Relaxed structures from a DFT study of interstitial O at the asymmetric 52.2° grain boundary (3 -4 0)/(2 -11 10) (Σ75) in fcc Cu

They can include metastable forms and reference structures, such as a clean host or a free molecule. Learned potentials proposed many of the starting structures, and made any amorphous part.

The boundary with its guest (Cu249O2), relaxed in r2SCAN:
251
Lattice="9.1162 0 -0.0053 2.1037 10.5187 -0.0049 2.7087 0.9785 30.26" pbc="T T T"
Cu 0 0 0
Cu 9.794 3.49 -0.009
Cu 1.408 7.018 0.011
Cu 6.652 0.49 0.367
Cu 7.361 3.999 0.367
Cu 8.062 7.505 0.352
Cu 4.204 0.977 0.719
Cu 4.91 4.493 0.725
Cu 5.613 7.992 0.709
Cu 1.751 1.464 1.065
Cu 2.453 4.983 1.053
Cu 3.155 8.488 1.069
Cu 8.398 1.958 1.429
Cu 9.12 5.481 1.434
Cu 9.807 8.979 1.428
Cu 5.957 2.458 1.792
Cu 6.663 5.969 1.79
Cu 7.351 9.455 1.797
Cu 4.205 6.463 2.129
Cu 4.9 9.94 2.148
Cu 3.511 2.947 2.151
Cu 1.039 3.434 2.454
Cu 1.752 6.958 2.508
Cu 2.436 10.442 2.486
Cu 6.981 0.4 2.884
Cu 7.725 3.953 2.865
Cu 8.412 7.44 2.856
Cu 4.542 0.894 3.214
Cu 5.275 4.447 3.246
Cu 5.945 7.911 3.234
Cu 2.1 1.381 3.545
Cu 2.799 4.928 3.516
Cu 3.488 8.411 3.586
Cu 8.725 1.876 3.909
Cu 9.497 5.435 3.947
Cu 10.145 8.904 3.933
Cu 6.307 2.416 4.254
Cu 7.04 5.929 4.317
Cu 7.663 9.343 4.336
Cu 4.533 6.386 4.629
Cu 3.891 2.893 4.654
Cu 5.228 9.838 4.677
Cu 1.369 3.344 4.868
Cu 2.757 10.374 4.956
Cu 2.115 6.913 5.08
Cu 8.103 3.926 5.344
Cu 7.265 0.3 5.415
Cu 8.77 7.368 5.365
Cu 4.853 0.838 5.647
Cu 5.709 4.51 5.823
Cu 6.224 7.755 5.822
Cu 3.073 4.778 5.933
Cu 2.461 1.328 6.002
Cu 3.812 8.377 6.157
Cu 8.987 1.786 6.389
Cu 9.856 5.417 6.515
Cu 10.422 8.87 6.455
Cu 6.639 2.371 6.632
Cu 7.928 9.142 6.924
Cu 4.497 6.256 7.108
Cu 1.572 3.174 7.224
Cu 4.328 3.091 7.287
Cu 5.532 9.863 7.251
Cu 7.758 6.467 7.378
Cu 3.118 10.365 7.363
Cu 8.233 3.955 7.776
Cu 2.273 7.155 7.813
Cu 5.291 0.762 7.935
Cu 9.888 10.674 7.98
Cu 2.711 4.841 8.34
Cu 5.869 7.752 8.363
Cu 2.926 1.509 8.463
Cu 6.055 5.123 8.555
Cu 9.287 8.193 8.73
Cu 6.366 2.814 8.964
Cu 9.589 5.718 9.016
Cu 3.693 8.829 9.184
Cu 9.968 3.276 9.442
Cu 0.963 0.797 9.497
O 6.686 0.858 9.484
Cu 4.069 6.376 9.568
Cu 7.162 9.357 9.669
Cu 4.285 3.777 9.806
Cu 7.506 6.805 9.927
Cu 4.65 1.356 10.143
Cu 7.831 4.351 10.236
Cu 10.615 9.728 10.306
Cu 11.01 7.31 10.371
Cu 8.169 1.895 10.459
Cu 2.235 4.869 10.742
Cu 4.997 10.353 10.758
Cu 2.55 2.323 10.898
Cu 5.437 7.904 10.883
Cu 5.737 5.378 11.119
Cu 8.866 8.345 11.329
Cu 6.065 2.939 11.459
Cu 8.56 10.852 11.476
Cu 9.239 5.883 11.575
Cu 3.295 8.877 11.809
Cu 9.904 0.862 11.914
Cu 9.573 3.382 11.856
Cu 3.65 6.412 12.048
Cu 3.952 3.908 12.302
Cu 6.775 9.428 12.307
Cu 4.306 1.409 12.481
Cu 7.135 6.912 12.483
Cu 7.491 4.442 12.76
Cu 7.824 1.921 12.93
Cu 10.649 7.422 12.932
Cu 10.309 9.892 12.856
Cu 10.978 4.935 13.209
Cu 4.666 10.436 13.345
Cu 2.198 2.435 13.393
Cu 5.045 7.947 13.412
Cu 5.377 5.446 13.648
Cu 5.719 2.954 13.898
Cu 8.536 8.457 13.87
Cu 8.189 10.958 13.897
Cu 8.891 5.972 14.102
Cu 9.222 3.474 14.345
Cu 9.585 0.959 14.398
Cu 12.06 8.965 14.365
Cu 3.28 6.471 14.548
Cu 3.611 3.977 14.804
Cu 6.427 9.493 14.843
Cu 3.956 1.484 14.917
Cu 6.787 6.987 15
Cu 7.124 4.5 15.261
Cu 9.955 10.003 15.345
Cu 7.484 1.993 15.419
Cu 10.3 7.51 15.458
Cu 10.631 5.015 15.714
Cu 1.851 2.522 15.897
Cu 4.688 8.013 15.917
Cu 4.326 10.527 15.864
Cu 5.02 5.515 16.16
Cu 5.722 0.529 16.365
Cu 5.375 3.03 16.392
Cu 8.192 8.533 16.364
Cu 8.534 6.04 16.614
Cu 8.866 3.54 16.85
Cu 9.245 1.051 16.917
Cu 11.712 9.052 16.869
Cu 2.933 6.551 17.052
Cu 3.262 4.064 17.33
Cu 6.086 9.566 17.332
Cu 3.602 1.595 17.406
Cu 6.42 7.045 17.502
Cu 6.776 4.575 17.779
Cu 9.605 10.078 17.781
Cu 7.136 2.059 17.955
Cu 9.959 7.579 17.96
Cu 10.261 5.075 18.214
Cu 4.007 10.625 18.348
Cu 4.337 8.105 18.406
Cu 10.616 2.61 18.453
Cu 4.672 5.604 18.687
Cu 5.351 0.635 18.785
Cu 7.846 8.548 18.803
Cu 5.045 3.141 18.933
Cu 8.174 6.109 19.143
Cu 8.474 3.583 19.379
Cu 11.361 9.164 19.364
Cu 8.914 1.134 19.504
Cu 11.676 6.618 19.52
Cu 5.742 9.591 19.803
Cu 2.901 4.176 19.891
Cu 3.296 1.759 19.956
Cu 6.08 7.136 20.026
Cu 9.261 10.131 20.119
Cu 6.405 4.682 20.335
Cu 9.626 7.71 20.456
Cu 6.749 2.13 20.592
Cu 9.842 5.111 20.694
Cu 3.943 8.211 20.82
O 7.242 10.64 20.765
Cu 12.948 10.69 20.765
Cu 10.218 2.658 21.078
Cu 4.322 5.769 21.245
Cu 7.545 8.673 21.297
Cu 4.624 3.294 21.532
Cu 7.856 6.364 21.706
Cu 10.985 9.978 21.799
Cu 8.042 3.735 21.899
Cu 11.2 6.646 21.922
Cu 4.023 0.813 22.281
Cu 8.62 10.724 22.327
Cu 11.638 4.332 22.449
Cu 5.678 7.532 22.486
Cu 10.793 1.122 22.899
Cu 6.153 5.02 22.884
Cu 8.379 1.624 23.011
Cu 12.339 8.313 23.038
Cu 9.583 8.396 22.975
Cu 9.414 5.231 23.154
Cu 5.983 2.345 23.338
Cu 7.272 9.116 23.63
Cu 4.055 6.07 23.747
Cu 3.489 2.616 23.807
Cu 4.924 9.701 23.873
Cu 10.099 3.11 24.105
Cu 10.838 6.709 24.329
Cu 11.45 10.159 24.26
Cu 7.687 3.731 24.44
Cu 8.202 6.977 24.439
Cu 9.058 10.649 24.614
Cu 6.646 11.187 24.847
Cu 5.14 4.118 24.897
Cu 5.808 7.561 24.917
Cu 11.795 4.574 25.181
Cu 11.153 1.113 25.306
Cu 12.542 8.143 25.394
Cu 8.683 1.648 25.585
Cu 9.378 5.101 25.633
Cu 10.02 8.594 25.608
Cu 6.248 2.144 25.926
Cu 6.871 5.558 25.945
Cu 7.604 9.071 26.008
Cu 3.766 2.583 26.329
Cu 4.414 6.051 26.315
Cu 5.186 9.611 26.353
Cu 10.423 3.076 26.676
Cu 11.112 6.559 26.746
Cu 11.811 10.106 26.717
Cu 7.965 3.576 27.028
Cu 8.635 7.04 27.016
Cu 9.369 10.593 27.048
Cu 5.499 4.047 27.406
Cu 6.185 7.534 27.397
Cu 6.929 11.087 27.378
Cu 11.475 1.044 27.776
Cu 12.159 4.529 27.754
Cu 12.872 8.053 27.808
Cu 9.01 1.547 28.114
Cu 9.706 5.024 28.133
Cu 10.4 8.539 28.111
Cu 6.56 2.031 28.464
Cu 7.248 5.517 28.472
Cu 7.954 9.028 28.47
Cu 4.103 2.508 28.834
Cu 4.791 6.006 28.828
Cu 5.513 9.529 28.833
Cu 10.756 2.999 29.193
Cu 11.458 6.504 29.209
Cu 12.16 10.022 29.197
Cu 9.001 6.994 29.537
Cu 9.707 10.51 29.543
Cu 8.298 3.495 29.553
Cu 5.849 3.981 29.91
Cu 6.549 7.488 29.895
Cu 7.258 10.996 29.895
